Relaxed point defects in Ba9Ge3N10 (P63/m)

Each is one defect in a periodic cell, named by the atoms that it adds and removes. Nearby atoms may have rearranged, and its site needn't be the most stable one. Unless it was free, the lattice is the bulk crystal's, which may come from another functional.

One N vacancy (Ba54Ge18N59, net moment 1.4 μB), relaxed in r2SCAN:
131
Lattice="-12.0424 -6.9527 0 12.0424 -6.9527 0 0 0 17.223" pbc="T T T"
N -4.014 -6.953 0.017
Ba 2.357 -8.675 1.271
Ba 6.334 -7.526 1.271
Ba 3.351 -4.657 1.271
N 2.155 -11.757 1.352
Ba -5.638 -8.717 1.35
Ba -1.674 -7.477 1.35
N 9.104 -6.161 1.352
Ba -4.73 -4.664 1.35
N 0.783 -2.941 1.352
Ge -3.964 -11.613 1.474
Ba -0.757 -11.423 1.463
N 4.794 -10.016 1.498
Ba -9.514 -7.538 1.463
N 0.971 -6.097 1.498
Ge -8.075 -4.666 1.474
N 6.277 -4.746 1.498
Ge -0.004 -4.579 1.474
Ba -1.771 -1.897 1.463
N -3.136 -9.999 1.609
N -7.091 -6.19 1.609
N -1.815 -4.669 1.609
N 1.821 -8.984 4.224
N 6.87 -7.836 4.224
N 3.351 -4.037 4.224
Ba 1.734 -11.882 4.286
N -0.711 -10.863 4.286
Ba 4.825 -9.523 4.302
Ge 7.955 -9.307 4.291
Ge 0.005 -9.189 4.291
N -6.147 -9.078 4.303
N -9.052 -7.858 4.286
N -1.107 -7.737 4.303
Ba 9.424 -6.463 4.286
Ba 1.382 -6.37 4.302
Ba 5.835 -4.965 4.302
N -4.789 -4.043 4.303
Ba 0.885 -2.513 4.286
Ge 4.082 -2.363 4.291
N -2.279 -2.137 4.286
Ba -3.146 -9.476 4.376
Ba -6.634 -6.443 4.376
Ba -2.263 -4.939 4.376
N 2.186 -11.667 6.989
N 9.011 -6.179 6.989
N 0.846 -3.012 6.989
Ge 3.993 -11.598 7.091
N -3.146 -10.002 7.137
N 4.842 -9.999 7.074
N -7.089 -6.18 7.137
N 0.962 -6.146 7.074
N -1.807 -4.676 7.137
N 6.239 -4.713 7.074
Ge 0.002 -4.611 7.091
Ge 8.048 -4.648 7.091
Ba -0.658 -11.606 7.307
Ba -5.674 -8.699 7.34
Ba 2.343 -8.681 7.301
Ba -9.722 -7.533 7.307
Ba -1.672 -7.517 7.34
Ba 6.346 -7.536 7.301
Ba -4.697 -4.642 7.34
Ba 3.353 -4.642 7.301
Ba -1.663 -1.72 7.307
N -4.014 -6.953 8.629
N 4.014 -6.953 8.594
N 0 0 8.611
Ba 1.663 -12.186 9.916
Ba -3.353 -9.264 9.922
Ba 4.697 -9.264 9.883
Ba -6.346 -6.37 9.922
Ba 1.672 -6.388 9.883
Ba 9.722 -6.372 9.916
Ba -2.343 -5.225 9.922
Ba 5.674 -5.206 9.883
Ba 0.658 -2.3 9.916
Ge -8.048 -9.257 10.132
Ge -0.002 -9.294 10.132
N -6.239 -9.193 10.149
N 1.807 -9.229 10.086
N -0.962 -7.759 10.149
N 7.089 -7.725 10.086
N -4.842 -3.906 10.149
N 3.146 -3.903 10.086
Ge -3.993 -2.307 10.132
N -0.846 -10.894 10.234
N -9.011 -7.726 10.234
N -2.186 -2.238 10.234
Ba 2.263 -8.967 12.847
Ba 6.634 -7.462 12.847
Ba 3.146 -4.429 12.847
N 2.279 -11.769 12.937
Ge -4.082 -11.543 12.932
Ba -0.885 -11.392 12.937
N 4.789 -9.863 12.92
Ba -5.835 -8.94 12.921
Ba -1.382 -7.536 12.921
Ba -9.424 -7.443 12.937
N 1.107 -6.168 12.92
N 9.052 -6.047 12.937
N 6.147 -4.827 12.92
Ge -0.005 -4.717 12.932
Ge -7.955 -4.599 12.932
Ba -4.825 -4.382 12.921
N 0.711 -3.042 12.937
Ba -1.734 -2.023 12.937
N -3.351 -9.868 12.999
N -6.87 -6.069 12.999
N -1.821 -4.921 12.999
N 1.815 -9.236 15.614
N 7.091 -7.715 15.614
N 3.136 -3.907 15.614
Ge 0.004 -9.326 15.749
N -6.277 -9.16 15.725
Ge 8.075 -9.239 15.749
N -0.971 -7.809 15.725
N -4.794 -3.89 15.725
Ge 3.964 -2.293 15.749
Ba 1.771 -12.009 15.76
Ba 9.514 -6.367 15.76
Ba 0.757 -2.482 15.76
N -0.783 -10.965 15.871
Ba 4.73 -9.241 15.873
N -9.104 -7.745 15.871
Ba 1.674 -6.428 15.873
Ba 5.638 -5.188 15.873
N -2.155 -2.149 15.871
Ba -3.351 -9.249 15.952
Ba -6.334 -6.379 15.952
Ba -2.357 -5.23 15.952
N 4.014 -6.953 17.206
